Relaxed structures: amorphous Si72Ca17Al11 oxynitride with 59% N

A learned potential made each cell by melting and quenching, and DFT then relaxed it at 0 K.

A cell of the glass, with its volume free (Al5Ca7N35O24Si31), relaxed in r2SCAN+rVV10:
102
Lattice="10.697 0 0 0 10.697 0 0 0 10.697" pbc="T T T"
Si 5.844 1.91 0.089
Si 7.812 4.178 0.22
O 0.161 4.752 0.241
N 8.922 10.651 0.216
Si 3.557 10.533 0.313
N 8.946 2.825 0.354
O 7.141 8.605 0.53
N 2.235 7.781 0.727
N 0.787 1.884 0.771
Si 10.487 3.247 0.931
N 6.721 0.761 0.956
N 6.332 3.424 1.001
O 4.841 6.602 1.005
N 4.525 9.421 1.145
N 8.309 5.462 1.21
Si 7.631 10.059 1.167
Si 3.834 7.892 1.29
Si 9.974 5.576 1.429
Al 0.639 8.517 1.507
O 2.767 0.456 1.72
Ca 3.311 5.023 1.856
Si 1.262 0.957 2.108
N 10.412 7.065 2.131
Ca 6.932 6.907 2.264
N 10.349 4.13 2.512
N 0.397 10.217 2.455
Si 6.217 3.226 2.835
N 8.128 9.901 2.784
Ca 4.717 0.387 2.91
O 3.465 7.373 2.891
N 4.561 3.288 3.146
O 6.646 1.657 3.321
O 1.413 1.897 3.459
Si 9.741 10.169 3.492
Si 10.182 7.193 3.771
Si 7.563 0.459 3.874
Al 0.877 3.57 3.853
N 7.22 4.054 4.018
Al 9.054 4.46 4.007
N 2.451 4.632 4.25
N 8.826 6.345 4.304
Si 3.863 8.074 4.259
O 5.519 7.849 4.404
N 10.112 8.777 4.408
O 3.574 9.639 4.363
N 9.106 0.815 4.482
O 0.881 6.752 4.503
Si 3.914 3.751 4.64
O 6.353 10.327 4.652
Ca 2.309 0.6 5.197
N 10.321 3.685 5.153
Si 2.058 5.957 5.216
O 5.032 4.775 5.425
Si 6.222 8.896 5.435
O 3.205 7.155 5.473
Al 9.641 2.14 5.748
Si 6.601 4.249 5.657
N 3.455 2.582 5.804
Si 8.499 6.723 5.961
Si 10.654 8.679 5.99
N 7.612 8.274 6.152
O 0.469 1.368 6.46
N 7.767 5.263 6.561
N 1.311 9.539 6.561
N 6.246 2.826 6.678
O 1.567 5.576 6.734
N 10.03 7.262 6.736
O 5.19 9.244 6.687
O 9.611 9.921 6.675
Si 4.594 2.463 7.021
N 7.215 0.243 7.221
Ca 1.034 3.439 7.284
Si 8.145 9.488 7.285
Si 0.292 10.693 7.311
N 8.841 2.747 7.394
Ca 3.175 8.439 7.519
O 4.518 0.88 7.551
Si 7.371 1.971 7.727
Si 5.657 10.468 7.744
Si 0.44 6.397 7.75
Si 8.561 4.447 7.961
O 10.166 5.075 8.126
O 4.258 3.318 8.403
N 1.537 7.318 8.629
N 10.514 0.202 8.871
N 8.306 8.92 8.861
O 1.991 2.219 9.026
O 5.956 7.269 9.047
O 5.708 9.781 9.197
N 7.582 4.598 9.302
N 6.952 1.823 9.404
Si 6.748 8.509 9.593
Si 3.372 2.779 9.718
Ca 5.297 5.318 9.69
Si 9.635 9.677 9.752
N 2.372 10.047 9.842
Al 1.18 0.884 9.886
Si 1.558 8.369 9.964
N 4.221 1.459 10.503
N 10.677 8.647 10.503
Si 8.142 1.411 10.631
O 3.352 4.108 10.587

A cell of the glass, with its volume free (Al4Ca7N34O24Si31), relaxed in r2SCAN+rVV10:
100
Lattice="10.5629 0 0 0 10.5629 0 0 0 10.5629" pbc="T T T"
N 1.436 0.755 0.073
N 7.322 1.223 0.133
Si 2.154 5.295 0.174
Si 7.675 7.57 0.16
N 1.812 3.583 0.439
N 5.266 10.083 0.363
N 9.758 4.829 0.471
Si 8.837 1.588 0.728
O 6.294 6.879 0.823
Si 1.495 8.17 0.844
N 3.679 5.733 0.978
O 3.067 8.637 1.028
N 1.1 6.518 1.096
N 9.034 7.782 1.231
Si 9.948 6.293 1.352
N 9.674 0.269 1.502
Si 0.859 0.283 1.658
Al 2.596 2.776 1.839
N 4.476 3.206 1.803
O 8.772 2.78 1.916
O 0.912 9.199 2.04
Si 8.975 9.351 2.018
Si 5.805 9.908 1.956
O 7.343 9.474 2.053
Si 9.728 4.06 2.154
Si 4.08 4.869 2.382
N 1.853 1.293 2.686
O 5.698 0.765 2.75
N 9.433 5.6 2.839
O 4.972 8.832 2.864
Si 5.289 2.345 3.024
O 2.649 4.209 3.164
O 0.276 3.523 3.285
N 4.945 5.818 3.433
N 6.544 3.26 3.657
Ca 7.296 5.61 3.729
O 9.297 9.241 3.66
Si 4.629 7.453 3.812
O 4.052 1.937 4.146
O 8.606 1.21 4.245
Si 2.468 1.381 4.294
Si 1.433 3.957 4.341
Ca 10.372 7.157 4.357
N 3.063 7.691 4.465
Si 7.507 2.367 4.707
Si 8.871 10.3 4.845
O 2.534 10.412 4.838
Ca 5.169 10.437 4.872
O 8.317 7.157 5.092
N 5.722 7.779 5.083
O 1.313 5.351 5.181
N 1.82 2.608 5.385
O 8.561 3.442 5.484
Si 2.69 8.961 5.563
N 6.339 1.724 5.773
Ca 5.147 3.933 5.751
Al 2.438 6.557 5.827
Si 7.249 8.12 5.79
N 7.529 9.883 5.838
O 10.194 10.305 5.814
N 1.308 8.16 6.26
Si 4.993 7.647 6.692
N 4.051 9.114 6.651
O 3.518 1.178 6.908
N 3.961 6.281 6.866
Si 7.025 0.802 6.982
Ca 10.498 1.808 6.979
Si 0.092 9.155 6.985
Si 8.305 3.584 7.113
O 6.919 4.452 7.195
Si 2.732 2.554 7.266
N 6.609 7.741 7.357
O 8.235 1.853 7.506
N 3.862 3.703 7.565
N 9.384 8.297 7.565
Al 4.254 10.494 7.807
O 0.819 10.332 7.934
N 9.533 4.217 8.049
N 6.016 0.331 8.304
Si 3.728 5.232 8.269
N 1.537 2.371 8.379
Si 7.957 8.041 8.393
Ca 0.096 6.53 8.716
Al 6.95 5.29 8.783
N 2.305 5.665 9.105
O 3.222 10.01 9.215
N 5.191 5.296 9.297
N 8.108 6.609 9.363
Si 1.461 10.081 9.428
Si 9.189 3.869 9.702
O 4.529 7.767 9.68
O 7.534 3.918 9.789
N 7.522 9.01 9.769
N 0.968 8.584 9.888
Si 6.676 10.487 9.893
Si 1.066 2.371 9.971
N 9.881 2.34 10.111
Ca 5.615 2.86 10.089
Si 4.01 9.109 10.395
Si 4.914 6.401 10.538

A cell of the glass, with its volume free (Al5Ca7N33O23Si29), relaxed in r2SCAN+rVV10:
97
Lattice="10.5165 0 0 0 10.5165 0 0 0 10.5165" pbc="T T T"
Si 4.327 2.854 0.017
O 3.898 9.85 0.063
Si 9.133 2.481 0.237
N 5.338 4.282 0.286
O 7.997 5.524 0.274
Si 5.006 0.513 0.442
N 8.399 8.789 0.538
Si 7.607 10.298 0.615
Si 4.539 5.848 0.741
Si 2.483 9.289 0.804
O 8.496 1.145 0.939
Si 9.506 5.232 0.927
N 2.878 5.518 0.967
N 4.387 1.808 1.413
N 1.849 0.327 1.54
N 6.208 10.496 1.545
N 9.26 3.549 1.575
N 9.877 6.568 1.98
O 5.109 6.665 2.041
Si 9.084 8.203 2.011
O 2.942 8.432 2.08
Si 3.197 1.305 2.473
Ca 6.963 2.64 2.503
Al 2.492 4.442 2.624
N 9.718 9.598 2.725
O 6.812 4.693 2.812
Si 0.591 10.446 2.922
O 7.885 7.725 3.023
Si 10.062 3.077 3.124
N 0.656 4.405 3.135
Si 5.64 10.472 3.17
N 3.951 0.046 3.373
N 2.828 2.626 3.432
N 0.397 1.552 3.529
Si 10.346 5.865 3.523
Si 4.673 6.612 3.595
Si 3.087 9.059 3.581
O 5.789 8.995 3.722
N 3.539 5.338 3.862
O 6.377 1.079 4.063
Si 7.247 5.402 4.136
N 1.57 9.592 4.101
N 8.869 2.854 4.319
O 0.974 6.791 4.25
Si 6.981 8.106 4.305
N 3.61 7.741 4.481
Si 1.69 2.106 4.588
N 8.966 5.579 4.592
N 6.133 6.626 4.571
Si 2.506 6.413 4.723
Ca 8.593 0.488 4.771
O 7.744 8.935 5.412
Si 8.665 4.042 5.471
O 7.006 4.36 5.491
O 1.264 3.275 5.646
O 2.209 0.939 5.754
Si 1.383 9.916 5.77
Ca 4.765 1.527 5.858
O 10.39 10.455 6.021
N 2.435 5.804 6.305
Ca 5.029 5.297 6.37
Ca 9.457 8.245 6.554
O 3.743 3.44 6.678
Si 2.269 4.101 6.72
N 1.73 8.708 7
N 9.065 3.814 7.173
N 6.97 1.79 7.321
Si 1.617 6.931 7.379
N 0.009 6.588 7.527
O 5.219 7.2 7.496
O 5.054 10.505 7.491
Ca 0.327 1.611 7.568
Si 7.875 2.958 7.989
N 1.3 3.906 8.09
Al 10.265 4.986 8.134
Ca 3.843 8.809 8.303
Si 6.132 0.759 8.427
N 9.592 9.474 8.504
O 6.569 5.171 8.591
O 2.516 6.679 8.735
Si 6.13 6.796 8.72
O 7.538 7.595 8.691
Al 0.801 9.245 8.84
O 1.674 0.283 8.966
Si 8.281 8.929 9.312
N 7.052 10.226 9.479
N 5.246 1.621 9.666
N 7.92 3.159 9.683
Si 1.224 3.679 9.762
N 0.098 2.304 9.982
Si 6.918 4.517 10.091
O 5.193 6.852 10.073
N 0.242 5.121 10.172
N 2.612 2.873 10.344
Al 1.588 1.279 10.392
Al 1.744 6.514 10.351
N 1.477 8.391 10.361

A cell of the glass, with its volume free (Al5Ca7N35O24Si31), relaxed in r2SCAN+rVV10:
102
Lattice="10.5429 0 0 0 10.5429 0 0 0 10.5429" pbc="T T T"
Si 2.261 0.825 0.008
Si 1.468 3.471 0.176
O 2.333 9.714 0.3
N 3.808 6.039 0.427
Si 6.37 10.265 0.632
N 6.541 1.407 0.764
Si 2.215 6.348 0.791
N 7.792 9.286 0.844
N 1.333 1.941 0.905
Al 9.287 10.42 0.851
Si 4.953 2.009 1.027
O 8.621 3.214 0.974
N 5.279 3.688 1.023
N 1.167 4.951 1.218
N 5.184 9.601 1.694
O 2.417 7.43 2.038
O 0.107 8.911 2.08
O 6.967 5.555 2.322
Ca 6.633 7.743 2.313
Si 6.165 4.155 2.434
O 4.425 1.495 2.524
Si 8.733 2.604 2.536
O 9.474 6.476 2.537
N 9.051 0.858 2.579
Si 1.629 8.664 2.741
Si 4.184 10.419 2.766
Si 0.874 4.563 2.899
O 2.276 3.585 3.015
Ca 1.014 1.444 3.241
Si 9.995 7.858 3.238
N 2.545 10.009 3.157
N 7.361 3.245 3.273
N 9.954 3.634 3.253
Al 8.449 5.21 3.385
O 5.003 4.117 3.587
N 8.596 8.664 3.772
Si 8.491 10.4 3.887
Si 3.466 3.933 4.04
N 0.93 7.986 4.165
N 0.732 5.319 4.439
O 4.523 10.268 4.431
O 6.941 0.164 4.483
N 6.208 8.062 4.698
O 3.255 5.346 4.785
Ca 6.036 2.314 4.947
O 3.663 2.597 5.002
N 8.091 6.029 5.031
Al 1.99 6.646 4.957
Si 10.516 3.902 5.139
Si 7.807 7.721 5.102
Al 2.818 9.604 5.085
O 9.333 0.274 5.215
Si 5.848 9.586 5.151
N 0.966 2.591 5.372
N 3.197 7.926 5.797
Si 2.385 2.122 6.038
N 2.286 0.391 6.221
N 9.324 3.912 6.285
Si 7.99 4.92 6.391
N 8.614 8.487 6.51
N 6.575 3.898 6.592
Ca 4.403 5.069 6.641
Si 8.972 10.192 6.694
N 5.351 9.644 6.821
Si 4.413 8.113 7.03
O 7.638 0.444 7.326
O 5.575 6.9 7.271
N 2.941 3.016 7.411
O 10.256 0.283 7.49
O 2.365 5.594 7.692
O 0.012 6.713 7.733
Si 9.073 7.324 7.7
Si 1.4 10.53 7.656
N 7.979 5.961 7.85
Si 6.098 0.16 7.994
N 5.314 1.775 8.134
Ca 9.743 2.436 8.071
Si 6.235 3.299 8.136
Al 1.782 7.228 8.192
N 1.329 8.997 8.247
Si 2.077 4.155 8.388
O 3.602 7.871 8.401
Si 6.401 6.214 8.598
N 2.092 1.03 8.84
Si 3.586 2.015 8.8
N 5.485 4.709 8.921
O 7.576 3.017 9.093
O 8.832 8.157 9.113
N 0.62 3.915 9.254
N 6.256 9.813 9.456
N 3.086 3.671 9.798
Si 7.429 8.507 9.88
Si 1.127 8.913 9.924
N 6.496 7.124 10.001
O 8.892 1.099 10.12
Ca 9.919 5.781 10.05
N 1.347 7.216 10.133
O 10.479 9.839 10.344
N 3.931 1.312 10.438
Si 4.451 4.652 10.36
Ca 4.256 8.264 10.425
Si 7.821 2.203 10.497

A cell of the glass, with its volume free (Al4Ca8N34O23Si30), relaxed in r2SCAN+rVV10:
99
Lattice="10.7871 0 0 0 10.7871 0 0 0 10.7871" pbc="T T T"
Al 1.119 2.744 0.021
N 6.07 9.399 0.327
O 2.559 3.635 0.424
O 6.637 4.262 0.408
Si 5.867 0.328 0.533
O 8.3 0.074 0.556
Si 0.693 10.528 0.561
N 4.173 0.647 0.686
N 4.293 5.508 1.002
N 6.716 7.051 1.16
O 1.488 9.055 1.208
Si 5.885 5.466 1.352
O 4.02 8.177 1.481
N 0.144 3.36 1.553
Si 5.631 8.423 1.723
N 9.011 5.421 1.771
O 0.864 6.178 1.78
N 10.643 0.429 1.9
Si 8.945 0.294 2.028
N 6.076 0.701 2.209
Si 0.788 7.795 2.176
Si 10.508 4.926 2.282
O 10.04 8.252 2.252
Si 4.293 1.008 2.362
Al 2.895 9.142 2.389
Si 7.844 6.313 2.548
Si 10.568 2.015 2.591
Ca 2.787 4.752 2.598
O 8.838 1.865 2.685
N 6.443 5.29 3.025
N 8.301 10.013 3.146
N 4.127 2.465 3.163
O 3.327 10.662 3.155
N 5.762 8.936 3.29
Ca 6.676 2.683 3.389
N 1.76 8.187 3.512
Si 6.609 10.382 3.465
Si 9.22 8.665 3.614
N 0.086 4.68 3.948
N 8.264 7.277 3.911
N 0.451 1.911 4.151
N 3.925 6.162 4.24
Si 5.443 5.534 4.54
N 6.371 0.592 4.786
Si 4.01 2.937 4.765
Si 0.921 3.392 4.781
N 2.557 3.809 4.938
Ca 4.398 8.359 5.027
N 10.275 8.842 4.965
Ca 2.058 0.443 5.066
O 5.342 3.887 5.059
Si 1.103 8.139 5.133
Al 2.765 5.618 5.535
Si 7.943 6.706 5.528
Si 10.613 5.359 5.57
N 6.288 6.439 5.738
N 1.084 6.508 5.732
O 9.01 5.495 5.756
Ca 9.585 1.59 5.927
O 2.138 9.151 5.933
O 3.976 1.729 5.967
Si 6.805 10.657 6.235
N 0.171 3.81 6.347
N 8.466 10.473 6.328
Si 9.37 9.088 6.46
O 5.872 9.284 6.573
N 8.213 7.755 6.872
O 3.752 5.633 7.001
O 0.777 1.439 7.155
Al 6.356 7.686 7.3
Si 4.586 1.296 7.436
N 6.27 1.068 7.461
Si 0.901 2.981 7.717
N 10.414 8.666 7.697
O 2.437 3.515 7.828
Si 3.485 4.672 8.224
Ca 1.229 10.128 8.256
Si 9.248 7.698 8.437
N 3.564 1.038 8.614
Si 7.229 1.504 8.808
O 7.401 3.209 8.839
O 8.595 0.675 8.92
O 9.437 6.235 9.006
N 5.84 7.386 9.013
O 0.281 3.203 9.248
N 4.672 3.978 9.329
O 2.822 5.583 9.461
N 8.271 8.687 9.556
O 2.878 9.64 9.754
Si 6.112 3.317 9.939
Ca 3.722 7.688 10.011
Si 9.001 10.192 9.962
Si 3.147 0.417 10.131
N 10.587 9.941 10.132
N 6.317 1.603 10.241
Ca 9.111 4.543 10.205
Si 6.784 8.144 10.15
Si 3.622 4.632 10.584
N 1.669 1.004 10.78

A cell of the glass, with its volume free (Al5Ca7N33O23Si29), relaxed in r2SCAN+rVV10:
97
Lattice="10.5605 0 0 0 10.5605 0 0 0 10.5605" pbc="T T T"
O 4.088 2.107 0.218
Si 0.485 9.922 0.242
Ca 8.545 1.736 0.562
Si 3.425 3.562 0.687
N 1.409 0.644 0.832
Ca 0.453 4.334 0.777
Si 4.614 6.257 0.835
O 5.928 9.846 0.822
N 6.42 2.607 1.125
N 4.683 4.622 1.203
N 8.336 8.73 1.254
N 3.347 9.117 1.406
N 0.518 8.945 1.718
N 2.416 3.176 1.956
Si 6.18 4.075 2.019
Si 6.97 9.555 1.994
Si 1.982 9.939 2.008
N 10.18 2.469 2.065
O 7.376 5.192 2.076
O 4.481 6.915 2.311
Si 1.304 1.878 2.358
O 1.289 5.427 2.484
Si 9.593 8.576 2.469
N 7.471 0.544 2.562
Si 4.298 8.462 2.747
Al 5.981 1.688 2.958
N 2.125 0.561 3.158
O 9.391 7.162 3.21
N 5.945 8.882 3.208
Si 1.994 4.192 3.34
Al 8.377 5.701 3.44
N 6.046 3.405 3.624
Si 10.053 2.999 3.721
O 9.468 9.716 3.679
Si 8.464 0.423 3.93
N 1.163 2.809 4.036
N 3.247 8.868 4.008
Ca 1.667 6.953 4.06
N 9.731 4.613 4.167
N 4.857 0.641 4.278
Si 3.225 10.55 4.288
N 2.806 4.967 4.539
N 9.028 1.868 4.602
Si 5.832 9.781 4.691
O 7.369 10.383 5.034
N 7.551 5.391 5.137
Si 6.424 4.1 5.17
O 2.355 0.301 5.685
Si 9.129 4.935 5.735
Si 3.607 5.27 5.932
O 5.112 4.644 6.012
O 3.663 6.921 6.017
N 5.594 9.111 6.213
Si 8.552 2.147 6.276
Ca 1.711 2.596 6.263
N 6.995 2.981 6.414
O 9.621 6.225 6.704
N 9.589 3.523 6.775
Ca 8.048 9.138 6.822
Si 4.415 8.099 6.853
Si 1.849 9.948 6.924
Ca 5.484 1.231 6.976
O 0.596 8.874 7.063
N 8.787 0.769 7.205
N 2.845 4.577 7.314
O 3.158 9.104 7.336
O 3.502 2.083 7.783
O 1.224 0.575 7.862
Al 6.856 4.088 8.091
O 5.103 7.241 8.082
Si 9.221 6.19 8.344
O 1.625 6.837 8.305
Al 10.071 0.744 8.429
Si 3.7 3.591 8.44
N 7.519 5.925 8.425
Si 9.616 3.515 8.53
Al 1.673 5.171 8.626
Si 0.725 8.095 8.563
N 5.341 3.603 8.974
N 10.319 4.991 9.018
Si 6.41 7.077 9.033
O 8.109 3.32 9.123
N 9.634 7.728 9.055
O 10.431 2.299 9.226
N 7.09 8.737 9.205
N 6.044 0.91 9.279
Ca 2.848 0.779 9.506
O 4.318 9.328 9.541
N 2.611 4.028 9.802
N 1.597 9.014 9.753
Si 5.864 9.904 9.778
N 9.611 10.234 9.929
Si 8.626 8.807 10.056
Si 5.638 2.315 10.153
Si 3.155 8.486 10.392
O 3.371 6.872 10.483
O 5.917 6.751 10.554
